Relaxed structures: Im-3m Na(110) on R-3m PtCoO2(01-12)

4 cells of Na(110) on 3 of PtCoO2(01-12), with [1-10] along [01-1-1]; the film is strained by +4.1% and +0.9% in the plane and −1.4% along its normal. The learned potential PET-MAD placed the film on the substrate, for up to three pairs of terminations. DFT then relaxed up to 6 Å on each side of the interface, with the rest of the substrate held and the rest of the film rigid, and the same atoms of each slab alone.

The interface (Co15Na16O30Pt15), relaxed in r2SCAN+rVV10:
76
Lattice="0 6.1582 0 -8.4461 0 0 0 0 34.56" pbc="T T F"
O -7.036 2.413 6.778
O -4.221 2.413 6.778
O -1.406 2.413 6.778
Pt -7.037 0.534 7.333
Pt -4.222 0.534 7.333
Pt -1.406 0.534 7.333
Co -8.443 3.49 7.289
Co -5.628 3.49 7.289
Co -2.812 3.49 7.289
O -7.036 4.723 7.745
O -4.221 4.723 7.745
O -1.405 4.723 7.745
O -5.63 3.092 9.094
O -2.815 3.092 9.094
O 0.001 3.092 9.094
Pt -5.632 1.155 9.637
Pt -2.816 1.155 9.637
Pt -0.001 1.155 9.637
Co -7.038 4.237 9.593
Co -4.223 4.237 9.593
Co -1.407 4.237 9.593
O -5.63 5.376 10.131
O -2.815 5.376 10.131
O 0 5.376 10.131
O -7.037 3.728 11.421
O -4.222 3.728 11.421
O -1.407 3.728 11.421
Pt -7.038 1.792 11.943
Pt -4.223 1.792 11.943
Pt -1.408 1.792 11.943
Co -5.631 4.871 11.943
Co -2.815 4.871 11.943
Co 0 4.871 11.943
O -7.04 6.021 12.46
O -4.222 6.021 12.46
O -1.408 6.021 12.471
O -5.631 4.377 13.764
O -2.814 4.37 13.767
O -0.002 4.37 13.767
Pt -5.631 2.441 14.266
Pt -2.807 2.432 14.267
Pt -0.008 2.432 14.267
Co -7.043 5.528 14.292
Co -4.219 5.528 14.292
Co -1.408 5.519 14.309
O -5.631 0.519 14.774
O -2.806 0.517 14.797
O -0.009 0.517 14.797
O -7.032 5.054 16.119
O -4.23 5.054 16.119
O -1.407 5.022 16.162
Co -5.631 0.113 16.612
Pt -7.039 3.091 16.59
Pt -4.222 3.091 16.59
Co -8.43 0.059 16.66
Co -2.831 0.058 16.66
Pt -1.408 3.052 16.666
O -7.025 1.17 17.18
O -4.236 1.17 17.18
O -1.407 1.117 17.335
Na -1.407 4.914 18.846
Na -5.63 4.419 18.872
Na -8.17 1.843 18.971
Na -3.091 1.842 18.971
Na -5.631 1.537 21.879
Na -7.77 4.647 21.931
Na -3.49 4.646 21.931
Na -1.407 1.549 22.156
Na -7.742 1.589 24.999
Na -3.519 1.589 24.999
Na -5.63 4.668 24.999
Na -1.407 4.668 24.999
Na -5.63 1.593 27.914
Na -1.407 1.593 27.914
Na -7.741 4.672 27.914
Na -3.518 4.672 27.914

The strained slab of Im-3m Na(110) alone (Na16), relaxed in r2SCAN+rVV10:
16
Lattice="0 6.1582 0 -8.4461 0 0 0 0 22.4" pbc="T T F"
Na -7.737 1.622 6.845
Na -3.51 1.619 6.85
Na -5.62 4.697 6.841
Na -1.404 4.698 6.847
Na -5.625 1.629 9.715
Na -1.405 1.622 9.72
Na -7.739 4.707 9.715
Na -3.519 4.7 9.717
Na -7.738 1.6 12.644
Na -3.515 1.6 12.644
Na -5.627 4.679 12.644
Na -1.403 4.679 12.644
Na -5.626 1.604 15.559
Na -1.403 1.604 15.559
Na -7.738 4.683 15.559
Na -3.515 4.683 15.559
